Relaxed structures: Cu2CdIn2Se5

One point defect at a time was put into Cu2CdIn2Se5: Cd-on-Cu antisite (site 1 of 2); Cu vacancy (site 2 of 2); Se vacancy (site 5 of 5). The perfect cell has 30 atoms. Its lattice was held, and the atoms relaxed.

Cu2CdIn2Se5 (P1), relaxed in r2SCAN:
30
Lattice="-1.5782 -4.1616 5.6394 1.5782 -8.3233 -5.6394 10.8233 2.0808 0.0009" pbc="T T T"
In 9.731 -4.16 -3.446
Se 5.436 -6.242 -3.021
Cd 2.816 -6.241 -2.359
Se 9.294 -6.242 -1.896
Se 9.294 -2.08 -1.896
Cu 7.001 -6.243 -1.133
Cu 7.001 -2.082 -1.133
Se 2.33 -8.323 -0.792
Se 2.33 -4.161 -0.792
Cu 0.008 -8.325 -0.012
Se 6.596 -8.325 0.049
Cu 0.008 -4.163 -0.012
Se 6.596 -4.163 0.049
Se 6.596 -0.001 0.049
In 4.18 -8.322 1.023
In 4.18 -4.16 1.023
In 4.18 0.001 1.023
Se -0.295 -10.406 1.163
Se -0.295 -6.245 1.163
Se -0.295 -2.083 1.163
In 8.152 -4.16 2.194
In 8.152 0.001 2.194
Se 3.858 -6.242 2.619
Se 3.858 -2.08 2.619
Cd 1.238 -6.241 3.281
Cd 1.238 -2.08 3.281
Se 7.716 -2.08 3.744
Cu 5.423 -2.082 4.507
Se 0.751 -4.161 4.847
Cu -1.57 -4.163 5.627

Cu2CdIn2Se5 (P1), relaxed in PBEsol:
30
Lattice="-1.5667 -4.1335 5.5962 1.5667 -8.267 -5.5962 10.743 2.0668 0.0006" pbc="T T T"
In 9.66 -4.131 -3.418
Se 5.399 -6.198 -2.978
Cd 2.803 -6.199 -2.341
Se 9.22 -6.199 -1.856
Se 9.22 -2.065 -1.856
Cu 6.948 -6.202 -1.123
Cu 6.948 -2.069 -1.123
Se 2.289 -8.266 -0.797
Se 2.289 -4.133 -0.797
Cu 0.01 -8.27 -0.011
Se 6.553 -8.27 0.026
Cu 0.01 -4.136 -0.011
Se 6.553 -4.136 0.026
Se 6.553 -0.003 0.026
In 4.143 -8.264 1.012
In 4.143 -4.131 1.012
In 4.143 0.003 1.012
Se -0.278 -10.337 1.141
Se -0.278 -6.204 1.141
Se -0.278 -2.07 1.141
In 8.093 -4.131 2.178
In 8.093 0.003 2.178
Se 3.833 -6.198 2.619
Se 3.833 -2.065 2.619
Cd 1.236 -6.199 3.256
Cd 1.236 -2.065 3.256
Se 7.654 -2.065 3.74
Cu 5.381 -2.069 4.473
Se 0.723 -4.133 4.799
Cu -1.557 -4.136 5.586

A neutral Cd-on-Cu antisite (site 1 of 2) in Cu2CdIn2Se5 (P1), 30-atom cell, relaxed in r2SCAN:
30
Lattice="-1.5782 -4.1616 5.6394 1.5782 -8.3233 -5.6394 10.8233 2.0808 0.0009" pbc="T T T"
In 9.662 -4.156 -3.412
Se 5.441 -6.236 -2.997
Cd 2.868 -6.235 -2.287
Se 9.267 -6.241 -1.872
Se 9.254 -2.067 -1.888
Cu 6.922 -10.388 -1.084
Cu 6.979 -6.234 -1.124
Cu 6.975 -2.078 -1.124
Se 2.306 -8.317 -0.793
Se 2.324 -4.141 -0.792
Cu 10.828 -6.176 -0.058
Cu 10.841 -2.138 -0.103
Cd 0.024 -12.474 -0.004
Se 6.603 -8.304 0.043
Se 6.586 -4.155 0.016
Se 6.607 0.002 0.035
In 4.181 -8.332 1.024
In 4.179 -4.177 1.028
Se -0.285 -6.223 1.15
In 4.234 0.004 1.101
Se -0.31 -10.228 1.278
Se -0.307 -2.256 1.262
In 8.152 -4.232 2.127
In 8.099 0.042 2.197
Se 3.884 -6.253 2.621
Se 3.87 -2.095 2.623
Cd 1.293 -6.329 3.207
Cd 1.31 -2.019 3.306
Se 7.572 -2.111 3.604
Se 0.951 -4.192 4.767

A neutral Cd-on-Cu antisite (site 1 of 2) in Cu2CdIn2Se5 (P1), 30-atom cell, relaxed in PBEsol:
30
Lattice="-1.5667 -4.1335 5.5962 1.5667 -8.267 -5.5962 10.743 2.0668 0.0006" pbc="T T T"
Cd 1.587 -8.256 -5.591
In 9.59 -4.129 -3.387
Se 5.405 -6.188 -2.955
Cd 2.858 -6.191 -2.27
Se 9.181 -2.054 -1.85
Se 9.19 -6.197 -1.83
Cu 6.872 -10.324 -1.078
Cu 6.927 -6.196 -1.116
Cu 6.924 -2.069 -1.12
Se 2.265 -8.256 -0.796
Se 2.283 -4.115 -0.797
Cu 10.748 -6.138 -0.054
Cu 10.758 -2.128 -0.098
Se 6.558 -8.253 0.021
Se 6.542 -4.131 -0.004
Se 6.565 -0.007 0.012
In 4.144 -8.273 1.007
In 4.142 -4.143 1.014
Se -0.263 -6.187 1.132
In 4.198 0.009 1.085
Se -0.286 -2.254 1.243
Se -0.293 -10.152 1.266
In 8.095 -4.2 2.113
In 8.044 0.048 2.179
Se 3.858 -6.209 2.616
Se 3.844 -2.076 2.623
Cd 1.29 -6.284 3.188
Cd 1.303 -1.999 3.282
Se 7.506 -2.094 3.594
Se 0.928 -4.162 4.716

A neutral Cu vacancy (site 2 of 2) in Cu2CdIn2Se5 (P1), 30-atom cell, relaxed in r2SCAN:
29
Lattice="-1.5782 -4.1616 5.6394 1.5782 -8.3233 -5.6394 10.8233 2.0808 0.0009" pbc="T T T"
In 9.692 -4.227 -3.472
Se 5.482 -6.245 -2.976
Cd 2.883 -6.243 -2.395
Se 9.245 -6.241 -1.892
Se 9.289 -2.09 -1.918
Cu 6.988 -10.376 -1.067
Cu 6.994 -2.107 -1.105
Se 2.346 -8.299 -0.784
Se 2.336 -4.171 -0.793
Cu 10.821 -6.24 -0.075
Se 6.597 -8.283 0.041
Se 6.586 -4.187 0.031
Cu 10.824 -2.095 -0.034
Se 6.592 -0.008 0.062
In 4.221 -8.385 1.036
In 4.212 -4.145 1.023
In 4.168 0.046 1.057
Se -0.298 -10.389 1.164
Se -0.308 -6.252 1.165
Se -0.294 -2.093 1.161
In 8.097 -4.157 2.154
In 8.148 0.046 2.22
Se 3.866 -6.247 2.606
Se 3.857 -2.071 2.63
Cd 1.258 -6.255 3.275
Cd 1.241 -2.061 3.297
Se 7.708 -2.078 3.743
Se 0.756 -4.167 4.843
Cu -1.574 -4.154 5.628

A neutral Cu vacancy (site 2 of 2) in Cu2CdIn2Se5 (P1), 30-atom cell, relaxed in PBEsol:
29
Lattice="-1.5667 -4.1335 5.5962 1.5667 -8.267 -5.5962 10.743 2.0668 0.0006" pbc="T T T"
In 9.657 -8.219 -3.388
In 9.62 -4.201 -3.446
Se 5.471 -6.198 -2.909
Cd 2.88 -6.2 -2.379
Se 9.133 -6.196 -1.851
Se 9.212 -2.075 -1.883
Cu 6.938 -2.103 -1.091
Cu 6.933 -10.307 -1.049
Se 2.301 -8.24 -0.79
Se 2.296 -4.143 -0.801
Cu 10.729 -6.197 -0.088
Se 6.554 -8.21 0.008
Se 6.547 -4.186 -0.009
Cu 10.744 -2.079 -0.035
Se 6.551 -0.013 0.041
In 4.182 -8.331 1.025
In 4.179 -4.115 1.007
Se -0.279 -10.316 1.144
Se -0.289 -6.21 1.141
Se -0.275 -2.078 1.144
In 4.135 0.05 1.054
In 8.038 -4.127 2.132
Se 3.843 -6.203 2.605
Se 3.84 -2.059 2.633
Cd 1.255 -6.208 3.25
Cd 1.244 -2.048 3.274
Se 7.642 -2.066 3.738
Se 0.728 -4.136 4.803
Cu -1.564 -4.127 5.586

A neutral Se vacancy (site 5 of 5) in Cu2CdIn2Se5 (P1), 30-atom cell, relaxed in r2SCAN:
29
Lattice="-1.5782 -4.1616 5.6394 1.5782 -8.3233 -5.6394 10.8233 2.0808 0.0009" pbc="T T T"
In 9.67 -4.127 -3.438
Se 5.509 -6.201 -3.11
Cd 2.954 -5.958 -2.555
Cd 2.864 -10.004 -1.931
Se 9.274 -6.259 -1.942
Se 9.315 -2.058 -1.839
Cu 6.952 -2.136 -1.244
Cu 6.981 -6.264 -1.125
Se 2.343 -4.154 -0.773
Cu 0.089 -0.114 -0.033
Se 6.631 -0.06 0.039
Se 6.588 -8.338 0.052
Se 6.585 -4.176 0.056
Cu 0.032 -4.072 0.08
Cu 10.334 -6.269 0.178
In 3.91 -8.49 0.425
In 4.182 -4.232 1.088
In 4.221 -0.056 1.075
Se -0.309 -10.482 1.16
Se -0.26 -6.232 1.183
Se -0.132 -2.029 1.407
In 8.16 -4.171 2.193
In 8.214 -0.047 2.182
Se 3.866 -6.461 2.426
Se 3.85 -2.123 2.658
Cd 1.339 -6.193 3.293
Se 7.756 -2.112 3.769
Cu 5.439 -2.093 4.527
Se 0.828 -4.1 4.852

A neutral Se vacancy (site 5 of 5) in Cu2CdIn2Se5 (P1), 30-atom cell, relaxed in PBEsol:
29
Lattice="-1.5667 -4.1335 5.5962 1.5667 -8.267 -5.5962 10.743 2.0668 0.0006" pbc="T T T"
In 9.608 -4.094 -3.412
Se 5.482 -6.14 -3.073
Cd 2.94 -5.948 -2.51
Cd 2.845 -9.945 -1.937
Se 9.2 -6.217 -1.907
Se 9.239 -2.045 -1.796
Cu 6.897 -2.121 -1.232
Cu 6.929 -6.219 -1.116
Se 2.302 -4.127 -0.77
Se 6.537 -8.277 0.035
Se 6.54 -4.147 0.034
Cu 0.085 -0.104 -0.036
Se 6.582 -0.058 0.007
Cu 0.029 -4.049 0.079
Cu 10.274 -6.228 0.182
In 3.859 -8.428 0.409
Se -0.283 -10.417 1.142
In 4.145 -4.203 1.084
In 4.182 -0.045 1.063
Se -0.24 -6.188 1.169
Se -0.121 -2.015 1.371
In 8.101 -4.147 2.178
In 8.147 -0.047 2.159
Se 3.847 -6.429 2.426
Se 3.821 -2.1 2.659
Cd 1.34 -6.161 3.274
Se 7.687 -2.096 3.76
Cu 5.393 -2.075 4.494
Se 0.797 -4.068 4.8
